Relaxed surfaces of TiSbTc (F-43m)

Miller indices refer to the conventional cell with roughly a = 6.2 Å. A slab's termination, or an adsorbate's site, needn't be the most stable one. Unless it was free, the lattice is the bulk crystal's, which may come from another functional.

A (311) slab (12 Sb, 12 Tc and 12 Ti atoms, net moment 1.4 μB), relaxed in r2SCAN with the first 14 atoms held:
36
Lattice="7.5809 0 0 2.527 8.381 0 0 0 25.8978" pbc="T T F"
Tc 2.527 3.81 11.083
Tc 3.79 8 11.083
Sb 6.317 0.381 11.549
Sb 7.581 4.571 11.549
Ti 1.263 1.905 12.482
Ti 2.527 6.095 12.482
Tc 6.317 2.667 12.949
Tc 7.581 6.857 12.949
Sb 3.79 3.429 13.415
Sb 5.054 7.619 13.415
Ti 5.054 0.762 14.349
Ti 6.317 4.952 14.349
Tc 2.527 1.524 14.815
Tc 3.79 5.714 14.815
Tc 1.293 1.921 7.614
Sb 6.371 2.65 7.92
Sb 8.228 6.649 8.104
Ti 0.124 0.278 8.943
Ti 1.218 3.866 8.945
Tc 5.118 0.622 9.072
Tc 6.392 5.046 9.075
Sb 2.706 1.486 9.833
Sb 3.922 5.664 9.874
Ti 5.175 3.033 10.585
Ti 6.47 7.174 10.67
Ti 2.559 8.365 14.021
Sb 7.663 2.44 15.343
Sb 8.806 6.296 15.352
Ti 5.074 3.131 15.961
Ti 6.227 7.172 15.978
Ti 2.446 3.818 16.164
Tc 3.647 8.06 16.242
Tc 6.141 0.43 16.45
Tc 7.042 4.728 16.614
Sb 3.588 1.218 17.368
Sb 4.505 5.493 17.517

A (311) slab (6 Sb, 6 Tc and 6 Ti atoms, net moment 0.2 μB), relaxed in r2SCAN with the first 8 atoms held:
18
Lattice="4.3769 0 0 -2.1884 7.2582 0 0 0 25.4312" pbc="T T F"
Ti 0 3.959 10.616
Tc 0 1.32 11.083
Sb 2.188 5.939 11.549
Ti 2.188 0.66 12.482
Tc 0 5.279 12.949
Sb 0 2.639 13.415
Ti 2.188 4.619 14.349
Tc 2.188 1.98 14.815
Tc 2.188 0.838 7.516
Sb 0 5.557 8.003
Ti 0 0.07 8.872
Tc 2.188 4.623 9.116
Sb 2.188 2.055 9.817
Sb 0 6.625 15.293
Ti 0 3.937 15.97
Ti 0 1.136 16.131
Tc 2.188 5.503 16.518
Sb 2.188 2.859 17.45
